Relaxed structures from a DFT study of the Al adatom on fcc Al(100)

They can include metastable forms and reference structures, such as a clean host or a free molecule. Learned potentials proposed many of the starting structures, and made any amorphous part.

The clean face (Al5), relaxed in r2SCAN with the first 2 atoms held:
5
Lattice="2.8248 0 0 0 2.8248 0 0 0 23" pbc="T T F"
Al 0 0 6.5
Al 1.412 1.412 8.497
Al 0 0 10.493
Al 1.412 1.412 12.49
Al 0 0 14.52

A slab (Al80), relaxed in r2SCAN with the first 32 atoms held:
80
Lattice="11.2992 0 0 0 11.2992 0 0 0 23" pbc="T T F"
Al 0 0 6.5
Al 2.825 0 6.5
Al 5.65 0 6.5
Al 8.474 0 6.5
Al 0 2.825 6.5
Al 2.825 2.825 6.5
Al 5.65 2.825 6.5
Al 8.474 2.825 6.5
Al 0 5.65 6.5
Al 2.825 5.65 6.5
Al 5.65 5.65 6.5
Al 8.474 5.65 6.5
Al 0 8.474 6.5
Al 2.825 8.474 6.5
Al 5.65 8.474 6.5
Al 8.474 8.474 6.5
Al 1.412 1.412 8.497
Al 4.237 1.412 8.497
Al 7.062 1.412 8.497
Al 9.887 1.412 8.497
Al 1.412 4.237 8.497
Al 4.237 4.237 8.497
Al 7.062 4.237 8.497
Al 9.887 4.237 8.497
Al 1.412 7.062 8.497
Al 4.237 7.062 8.497
Al 7.062 7.062 8.497
Al 9.887 7.062 8.497
Al 1.412 9.887 8.497
Al 4.237 9.887 8.497
Al 7.062 9.887 8.497
Al 9.887 9.887 8.497
Al 0 0 10.495
Al 2.825 0 10.495
Al 5.65 0 10.495
Al 8.474 0 10.495
Al 0 2.825 10.495
Al 2.825 2.825 10.495
Al 5.65 2.825 10.495
Al 8.474 2.825 10.495
Al 0 5.65 10.495
Al 2.825 5.65 10.495
Al 5.65 5.65 10.495
Al 8.474 5.65 10.495
Al 0 8.474 10.495
Al 2.825 8.474 10.495
Al 5.65 8.474 10.495
Al 8.474 8.474 10.495
Al 1.412 1.412 12.495
Al 4.237 1.412 12.495
Al 7.062 1.412 12.495
Al 9.887 1.412 12.495
Al 1.412 4.237 12.495
Al 4.237 4.237 12.495
Al 7.062 4.237 12.495
Al 9.887 4.237 12.495
Al 1.412 7.062 12.495
Al 4.237 7.062 12.495
Al 7.062 7.062 12.495
Al 9.887 7.062 12.495
Al 1.412 9.887 12.495
Al 4.237 9.887 12.495
Al 7.062 9.887 12.495
Al 9.887 9.887 12.495
Al 0 0 14.534
Al 2.825 0 14.534
Al 5.65 0 14.534
Al 8.474 0 14.534
Al 0 2.825 14.534
Al 2.825 2.825 14.534
Al 5.65 2.825 14.534
Al 8.474 2.825 14.534
Al 0 5.65 14.534
Al 2.825 5.65 14.534
Al 5.65 5.65 14.534
Al 8.474 5.65 14.534
Al 0 8.474 14.534
Al 2.825 8.474 14.534
Al 5.65 8.474 14.534
Al 8.474 8.474 14.534

A slab (Al81), relaxed in r2SCAN with the first 32 atoms held:
81
Lattice="11.2992 0 0 0 11.2992 0 0 0 23" pbc="T T F"
Al 0 0 6.5
Al 2.825 0 6.5
Al 5.65 0 6.5
Al 8.474 0 6.5
Al 0 2.825 6.5
Al 2.825 2.825 6.5
Al 5.65 2.825 6.5
Al 8.474 2.825 6.5
Al 0 5.65 6.5
Al 2.825 5.65 6.5
Al 5.65 5.65 6.5
Al 8.474 5.65 6.5
Al 0 8.474 6.5
Al 2.825 8.474 6.5
Al 5.65 8.474 6.5
Al 8.474 8.474 6.5
Al 1.412 1.412 8.497
Al 4.237 1.412 8.497
Al 7.062 1.412 8.497
Al 9.887 1.412 8.497
Al 1.412 4.237 8.497
Al 4.237 4.237 8.497
Al 7.062 4.237 8.497
Al 9.887 4.237 8.497
Al 1.412 7.062 8.497
Al 4.237 7.062 8.497
Al 7.062 7.062 8.497
Al 9.887 7.062 8.497
Al 1.412 9.887 8.497
Al 4.237 9.887 8.497
Al 7.062 9.887 8.497
Al 9.887 9.887 8.497
Al 0.002 0.002 10.506
Al 2.823 0.002 10.506
Al 5.65 0.004 10.493
Al 8.474 0.004 10.493
Al 0.002 2.823 10.506
Al 2.823 2.823 10.506
Al 5.65 2.821 10.493
Al 8.474 2.821 10.493
Al 0.004 5.65 10.493
Al 2.821 5.65 10.493
Al 5.65 5.65 10.487
Al 8.474 5.65 10.487
Al 0.004 8.474 10.493
Al 2.821 8.474 10.493
Al 5.65 8.474 10.487
Al 8.474 8.474 10.487
Al 4.239 1.412 12.503
Al 7.062 1.412 12.488
Al 9.884 1.412 12.503
Al 1.412 4.24 12.503
Al 4.247 4.247 12.479
Al 7.062 4.24 12.482
Al 9.877 4.247 12.479
Al 1.412 7.062 12.488
Al 4.24 7.062 12.482
Al 7.062 7.062 12.484
Al 9.884 7.062 12.482
Al 1.412 9.884 12.503
Al 4.247 9.877 12.479
Al 7.062 9.884 12.482
Al 9.877 9.877 12.479
Al 1.412 1.412 12.595
Al 5.673 2.827 14.521
Al 8.452 2.827 14.521
Al 2.896 2.896 14.548
Al 11.228 2.895 14.548
Al 2.827 5.673 14.521
Al 5.653 5.653 14.518
Al 8.471 5.653 14.518
Al 11.296 5.672 14.521
Al 2.827 8.451 14.521
Al 5.653 8.471 14.518
Al 8.471 8.471 14.518
Al 11.297 8.452 14.521
Al 2.895 11.228 14.548
Al 11.228 11.228 14.548
Al 5.673 11.297 14.521
Al 8.452 11.297 14.52
Al 1.412 1.412 16.209

The clean face (Al7), relaxed in r2SCAN with the first 4 atoms held:
7
Lattice="2.8248 0 0 0 2.8248 0 0 0 27" pbc="T T F"
Al 0 0 6.5
Al 1.412 1.412 8.497
Al 0 0 10.495
Al 1.412 1.412 12.492
Al 0 0 14.46
Al 1.412 1.412 16.448
Al 0 0 18.456

A slab (Al175), relaxed in r2SCAN with the first 100 atoms held:
175
Lattice="14.124 0 0 0 14.124 0 0 0 27" pbc="T T F"
Al 0 0 6.5
Al 2.825 0 6.5
Al 5.65 0 6.5
Al 8.474 0 6.5
Al 11.299 0 6.5
Al 0 2.825 6.5
Al 2.825 2.825 6.5
Al 5.65 2.825 6.5
Al 8.474 2.825 6.5
Al 11.299 2.825 6.5
Al 0 5.65 6.5
Al 2.825 5.65 6.5
Al 5.65 5.65 6.5
Al 8.474 5.65 6.5
Al 11.299 5.65 6.5
Al 0 8.474 6.5
Al 2.825 8.474 6.5
Al 5.65 8.474 6.5
Al 8.474 8.474 6.5
Al 11.299 8.474 6.5
Al 0 11.299 6.5
Al 2.825 11.299 6.5
Al 5.65 11.299 6.5
Al 8.474 11.299 6.5
Al 11.299 11.299 6.5
Al 1.412 1.412 8.497
Al 4.237 1.412 8.497
Al 7.062 1.412 8.497
Al 9.887 1.412 8.497
Al 12.712 1.412 8.497
Al 1.412 4.237 8.497
Al 4.237 4.237 8.497
Al 7.062 4.237 8.497
Al 9.887 4.237 8.497
Al 12.712 4.237 8.497
Al 1.412 7.062 8.497
Al 4.237 7.062 8.497
Al 7.062 7.062 8.497
Al 9.887 7.062 8.497
Al 12.712 7.062 8.497
Al 1.412 9.887 8.497
Al 4.237 9.887 8.497
Al 7.062 9.887 8.497
Al 9.887 9.887 8.497
Al 12.712 9.887 8.497
Al 1.412 12.712 8.497
Al 4.237 12.712 8.497
Al 7.062 12.712 8.497
Al 9.887 12.712 8.497
Al 12.712 12.712 8.497
Al 0 0 10.495
Al 2.825 0 10.495
Al 5.65 0 10.495
Al 8.474 0 10.495
Al 11.299 0 10.495
Al 0 2.825 10.495
Al 2.825 2.825 10.495
Al 5.65 2.825 10.495
Al 8.474 2.825 10.495
Al 11.299 2.825 10.495
Al 0 5.65 10.495
Al 2.825 5.65 10.495
Al 5.65 5.65 10.495
Al 8.474 5.65 10.495
Al 11.299 5.65 10.495
Al 0 8.474 10.495
Al 2.825 8.474 10.495
Al 5.65 8.474 10.495
Al 8.474 8.474 10.495
Al 11.299 8.474 10.495
Al 0 11.299 10.495
Al 2.825 11.299 10.495
Al 5.65 11.299 10.495
Al 8.474 11.299 10.495
Al 11.299 11.299 10.495
Al 1.412 1.412 12.492
Al 4.237 1.412 12.492
Al 7.062 1.412 12.492
Al 9.887 1.412 12.492
Al 12.712 1.412 12.492
Al 1.412 4.237 12.492
Al 4.237 4.237 12.492
Al 7.062 4.237 12.492
Al 9.887 4.237 12.492
Al 12.712 4.237 12.492
Al 1.412 7.062 12.492
Al 4.237 7.062 12.492
Al 7.062 7.062 12.492
Al 9.887 7.062 12.492
Al 12.712 7.062 12.492
Al 1.412 9.887 12.492
Al 4.237 9.887 12.492
Al 7.062 9.887 12.492
Al 9.887 9.887 12.492
Al 12.712 9.887 12.492
Al 1.412 12.712 12.492
Al 4.237 12.712 12.492
Al 7.062 12.712 12.492
Al 9.887 12.712 12.492
Al 12.712 12.712 12.492
Al 0 0 14.483
Al 2.825 0 14.483
Al 5.65 0 14.483
Al 8.474 0 14.483
Al 11.299 0 14.483
Al 0 2.825 14.483
Al 2.825 2.825 14.483
Al 5.65 2.825 14.483
Al 8.474 2.825 14.483
Al 11.299 2.825 14.483
Al 0 5.65 14.483
Al 2.825 5.65 14.483
Al 5.65 5.65 14.483
Al 8.474 5.65 14.483
Al 11.299 5.65 14.483
Al 0 8.474 14.483
Al 2.825 8.474 14.483
Al 5.65 8.474 14.483
Al 8.474 8.474 14.483
Al 11.299 8.474 14.483
Al 0 11.299 14.483
Al 2.825 11.299 14.483
Al 5.65 11.299 14.483
Al 8.474 11.299 14.483
Al 11.299 11.299 14.483
Al 1.412 1.412 16.469
Al 4.237 1.412 16.469
Al 7.062 1.412 16.469
Al 9.887 1.412 16.469
Al 12.712 1.412 16.469
Al 1.412 4.237 16.469
Al 4.237 4.237 16.469
Al 7.062 4.237 16.469
Al 9.887 4.237 16.469
Al 12.712 4.237 16.469
Al 1.412 7.062 16.469
Al 4.237 7.062 16.469
Al 7.062 7.062 16.469
Al 9.887 7.062 16.469
Al 12.712 7.062 16.469
Al 1.412 9.887 16.469
Al 4.237 9.887 16.469
Al 7.062 9.887 16.469
Al 9.887 9.887 16.469
Al 12.712 9.887 16.469
Al 1.412 12.712 16.469
Al 4.237 12.712 16.469
Al 7.062 12.712 16.469
Al 9.887 12.712 16.469
Al 12.712 12.712 16.469
Al 0 0 18.485
Al 2.825 0 18.485
Al 5.65 0 18.485
Al 8.474 0 18.485
Al 11.299 0 18.485
Al 0 2.825 18.485
Al 2.825 2.825 18.485
Al 5.65 2.825 18.485
Al 8.474 2.825 18.485
Al 11.299 2.825 18.485
Al 0 5.65 18.485
Al 2.825 5.65 18.485
Al 5.65 5.65 18.485
Al 8.474 5.65 18.485
Al 11.299 5.65 18.485
Al 0 8.474 18.485
Al 2.825 8.474 18.485
Al 5.65 8.474 18.485
Al 8.474 8.474 18.485
Al 11.299 8.474 18.485
Al 0 11.299 18.485
Al 2.825 11.299 18.485
Al 5.65 11.299 18.485
Al 8.474 11.299 18.485
Al 11.299 11.299 18.485

A slab (Al176), relaxed in r2SCAN with the first 100 atoms held:
176
Lattice="14.124 0 0 0 14.124 0 0 0 27" pbc="T T F"
Al 0 0 6.5
Al 2.825 0 6.5
Al 5.65 0 6.5
Al 8.474 0 6.5
Al 11.299 0 6.5
Al 0 2.825 6.5
Al 2.825 2.825 6.5
Al 5.65 2.825 6.5
Al 8.474 2.825 6.5
Al 11.299 2.825 6.5
Al 0 5.65 6.5
Al 2.825 5.65 6.5
Al 5.65 5.65 6.5
Al 8.474 5.65 6.5
Al 11.299 5.65 6.5
Al 0 8.474 6.5
Al 2.825 8.474 6.5
Al 5.65 8.474 6.5
Al 8.474 8.474 6.5
Al 11.299 8.474 6.5
Al 0 11.299 6.5
Al 2.825 11.299 6.5
Al 5.65 11.299 6.5
Al 8.474 11.299 6.5
Al 11.299 11.299 6.5
Al 1.412 1.412 8.497
Al 4.237 1.412 8.497
Al 7.062 1.412 8.497
Al 9.887 1.412 8.497
Al 12.712 1.412 8.497
Al 1.412 4.237 8.497
Al 4.237 4.237 8.497
Al 7.062 4.237 8.497
Al 9.887 4.237 8.497
Al 12.712 4.237 8.497
Al 1.412 7.062 8.497
Al 4.237 7.062 8.497
Al 7.062 7.062 8.497
Al 9.887 7.062 8.497
Al 12.712 7.062 8.497
Al 1.412 9.887 8.497
Al 4.237 9.887 8.497
Al 7.062 9.887 8.497
Al 9.887 9.887 8.497
Al 12.712 9.887 8.497
Al 1.412 12.712 8.497
Al 4.237 12.712 8.497
Al 7.062 12.712 8.497
Al 9.887 12.712 8.497
Al 12.712 12.712 8.497
Al 0 0 10.495
Al 2.825 0 10.495
Al 5.65 0 10.495
Al 8.474 0 10.495
Al 11.299 0 10.495
Al 0 2.825 10.495
Al 2.825 2.825 10.495
Al 5.65 2.825 10.495
Al 8.474 2.825 10.495
Al 11.299 2.825 10.495
Al 0 5.65 10.495
Al 2.825 5.65 10.495
Al 5.65 5.65 10.495
Al 8.474 5.65 10.495
Al 11.299 5.65 10.495
Al 0 8.474 10.495
Al 2.825 8.474 10.495
Al 5.65 8.474 10.495
Al 8.474 8.474 10.495
Al 11.299 8.474 10.495
Al 0 11.299 10.495
Al 2.825 11.299 10.495
Al 5.65 11.299 10.495
Al 8.474 11.299 10.495
Al 11.299 11.299 10.495
Al 1.412 1.412 12.492
Al 4.237 1.412 12.492
Al 7.062 1.412 12.492
Al 9.887 1.412 12.492
Al 12.712 1.412 12.492
Al 1.412 4.237 12.492
Al 4.237 4.237 12.492
Al 7.062 4.237 12.492
Al 9.887 4.237 12.492
Al 12.712 4.237 12.492
Al 1.412 7.062 12.492
Al 4.237 7.062 12.492
Al 7.062 7.062 12.492
Al 9.887 7.062 12.492
Al 12.712 7.062 12.492
Al 1.412 9.887 12.492
Al 4.237 9.887 12.492
Al 7.062 9.887 12.492
Al 9.887 9.887 12.492
Al 12.712 9.887 12.492
Al 1.412 12.712 12.492
Al 4.237 12.712 12.492
Al 7.062 12.712 12.492
Al 9.887 12.712 12.492
Al 12.712 12.712 12.492
Al 0.007 0.008 14.506
Al 2.817 0.007 14.506
Al 5.642 0.005 14.488
Al 8.474 0.001 14.481
Al 11.307 0.005 14.488
Al 0.007 2.817 14.506
Al 2.817 2.817 14.506
Al 5.642 2.819 14.487
Al 8.474 2.823 14.481
Al 11.306 2.819 14.488
Al 0.005 5.642 14.488
Al 2.819 5.642 14.487
Al 5.645 5.645 14.483
Al 8.474 5.647 14.48
Al 11.304 5.645 14.483
Al 0.001 8.474 14.481
Al 2.823 8.474 14.481
Al 5.647 8.474 14.48
Al 8.474 8.474 14.48
Al 11.301 8.474 14.48
Al 0.005 11.307 14.488
Al 2.819 11.306 14.488
Al 5.645 11.304 14.483
Al 8.474 11.301 14.48
Al 11.304 11.304 14.484
Al 4.223 1.412 16.501
Al 7.056 1.413 16.468
Al 9.893 1.413 16.468
Al 12.726 1.412 16.502
Al 1.412 4.223 16.501
Al 4.239 4.239 16.47
Al 7.061 4.234 16.462
Al 9.888 4.234 16.463
Al 12.71 4.239 16.471
Al 1.413 7.056 16.468
Al 4.234 7.061 16.462
Al 7.061 7.061 16.462
Al 9.888 7.061 16.462
Al 12.715 7.061 16.463
Al 1.413 9.893 16.468
Al 4.234 9.888 16.462
Al 7.061 9.888 16.462
Al 9.888 9.888 16.462
Al 12.715 9.888 16.463
Al 1.412 12.725 16.502
Al 4.239 12.71 16.471
Al 7.061 12.715 16.463
Al 9.888 12.715 16.463
Al 12.711 12.711 16.471
Al 1.412 1.412 16.596
Al 8.474 0.001 18.485
Al 11.274 -0.001 18.487
Al 5.674 2.827 18.487
Al 8.474 2.824 18.484
Al 11.274 2.826 18.487
Al 2.883 2.883 18.546
Al 14.066 2.882 18.549
Al 8.474 5.647 18.476
Al 2.827 5.675 18.487
Al 5.651 5.651 18.478
Al 11.298 5.651 18.478
Al 14.122 5.675 18.486
Al 0.001 8.474 18.485
Al 2.824 8.474 18.484
Al 5.647 8.474 18.476
Al 8.474 8.474 18.472
Al 11.302 8.474 18.476
Al -0.001 11.274 18.487
Al 2.826 11.274 18.487
Al 5.651 11.298 18.478
Al 8.474 11.302 18.476
Al 11.298 11.298 18.478
Al 2.882 14.066 18.549
Al 5.675 14.122 18.486
Al 14.066 14.066 18.551
Al 1.414 1.414 20.235

A slab (Al176), relaxed in r2SCAN with the first 100 atoms held:
176
Lattice="14.124 0 0 0 14.124 0 0 0 27" pbc="T T F"
Al 0 0 6.5
Al 2.825 0 6.5
Al 5.65 0 6.5
Al 8.474 0 6.5
Al 11.299 0 6.5
Al 0 2.825 6.5
Al 2.825 2.825 6.5
Al 5.65 2.825 6.5
Al 8.474 2.825 6.5
Al 11.299 2.825 6.5
Al 0 5.65 6.5
Al 2.825 5.65 6.5
Al 5.65 5.65 6.5
Al 8.474 5.65 6.5
Al 11.299 5.65 6.5
Al 0 8.474 6.5
Al 2.825 8.474 6.5
Al 5.65 8.474 6.5
Al 8.474 8.474 6.5
Al 11.299 8.474 6.5
Al 0 11.299 6.5
Al 2.825 11.299 6.5
Al 5.65 11.299 6.5
Al 8.474 11.299 6.5
Al 11.299 11.299 6.5
Al 1.412 1.412 8.497
Al 4.237 1.412 8.497
Al 7.062 1.412 8.497
Al 9.887 1.412 8.497
Al 12.712 1.412 8.497
Al 1.412 4.237 8.497
Al 4.237 4.237 8.497
Al 7.062 4.237 8.497
Al 9.887 4.237 8.497
Al 12.712 4.237 8.497
Al 1.412 7.062 8.497
Al 4.237 7.062 8.497
Al 7.062 7.062 8.497
Al 9.887 7.062 8.497
Al 12.712 7.062 8.497
Al 1.412 9.887 8.497
Al 4.237 9.887 8.497
Al 7.062 9.887 8.497
Al 9.887 9.887 8.497
Al 12.712 9.887 8.497
Al 1.412 12.712 8.497
Al 4.237 12.712 8.497
Al 7.062 12.712 8.497
Al 9.887 12.712 8.497
Al 12.712 12.712 8.497
Al 0 0 10.495
Al 2.825 0 10.495
Al 5.65 0 10.495
Al 8.474 0 10.495
Al 11.299 0 10.495
Al 0 2.825 10.495
Al 2.825 2.825 10.495
Al 5.65 2.825 10.495
Al 8.474 2.825 10.495
Al 11.299 2.825 10.495
Al 0 5.65 10.495
Al 2.825 5.65 10.495
Al 5.65 5.65 10.495
Al 8.474 5.65 10.495
Al 11.299 5.65 10.495
Al 0 8.474 10.495
Al 2.825 8.474 10.495
Al 5.65 8.474 10.495
Al 8.474 8.474 10.495
Al 11.299 8.474 10.495
Al 0 11.299 10.495
Al 2.825 11.299 10.495
Al 5.65 11.299 10.495
Al 8.474 11.299 10.495
Al 11.299 11.299 10.495
Al 1.412 1.412 12.492
Al 4.237 1.412 12.492
Al 7.062 1.412 12.492
Al 9.887 1.412 12.492
Al 12.712 1.412 12.492
Al 1.412 4.237 12.492
Al 4.237 4.237 12.492
Al 7.062 4.237 12.492
Al 9.887 4.237 12.492
Al 12.712 4.237 12.492
Al 1.412 7.062 12.492
Al 4.237 7.062 12.492
Al 7.062 7.062 12.492
Al 9.887 7.062 12.492
Al 12.712 7.062 12.492
Al 1.412 9.887 12.492
Al 4.237 9.887 12.492
Al 7.062 9.887 12.492
Al 9.887 9.887 12.492
Al 12.712 9.887 12.492
Al 1.412 12.712 12.492
Al 4.237 12.712 12.492
Al 7.062 12.712 12.492
Al 9.887 12.712 12.492
Al 12.712 12.712 12.492
Al 2.817 0.005 14.488
Al 5.649 0.002 14.481
Al 8.482 0.005 14.488
Al 11.307 0.008 14.506
Al 14.116 0.008 14.506
Al 2.817 2.819 14.488
Al 5.65 2.823 14.481
Al 8.482 2.819 14.488
Al 11.307 2.817 14.506
Al 14.116 2.817 14.506
Al 2.82 5.644 14.483
Al 5.65 5.647 14.48
Al 8.48 5.644 14.483
Al 11.305 5.642 14.488
Al 14.119 5.642 14.488
Al 2.823 8.474 14.48
Al 5.65 8.474 14.48
Al 8.477 8.474 14.48
Al 11.301 8.474 14.481
Al 14.123 8.474 14.481
Al 2.82 11.304 14.484
Al 5.649 11.301 14.48
Al 8.479 11.304 14.483
Al 11.305 11.307 14.488
Al 14.119 11.307 14.488
Al 1.399 1.413 16.502
Al 4.231 1.412 16.468
Al 7.068 1.412 16.468
Al 9.901 1.412 16.502
Al 1.414 4.238 16.471
Al 4.236 4.234 16.462
Al 7.063 4.234 16.462
Al 9.886 4.238 16.471
Al 12.712 4.223 16.502
Al 1.41 7.061 16.463
Al 4.236 7.061 16.462
Al 7.063 7.061 16.462
Al 9.89 7.061 16.462
Al 12.712 7.056 16.468
Al 1.41 9.888 16.463
Al 4.236 9.888 16.462
Al 7.063 9.888 16.462
Al 9.89 9.888 16.462
Al 12.712 9.893 16.468
Al 1.414 12.71 16.471
Al 4.236 12.714 16.463
Al 7.063 12.714 16.462
Al 9.886 12.71 16.471
Al 12.711 12.725 16.502
Al 12.711 1.413 16.597
Al 5.649 0.001 18.485
Al 2.851 2.826 18.487
Al 5.65 2.824 18.485
Al 8.448 2.826 18.487
Al 5.65 5.647 18.476
Al 0.002 5.675 18.487
Al 2.826 5.65 18.477
Al 8.474 5.651 18.477
Al 11.298 5.676 18.487
Al -0.001 8.475 18.485
Al 2.822 8.474 18.476
Al 5.65 8.474 18.473
Al 8.477 8.474 18.476
Al 11.3 8.474 18.485
Al 0.002 11.274 18.487
Al 2.826 11.298 18.478
Al 5.65 11.302 18.476
Al 8.473 11.298 18.477
Al 11.298 11.273 18.487
Al 2.85 14.122 18.487
Al 8.449 14.122 18.487
Al 0.058 2.883 18.55
Al 11.241 2.883 18.551
Al 0.058 14.066 18.55
Al 11.241 14.066 18.55
Al 12.713 1.411 20.236
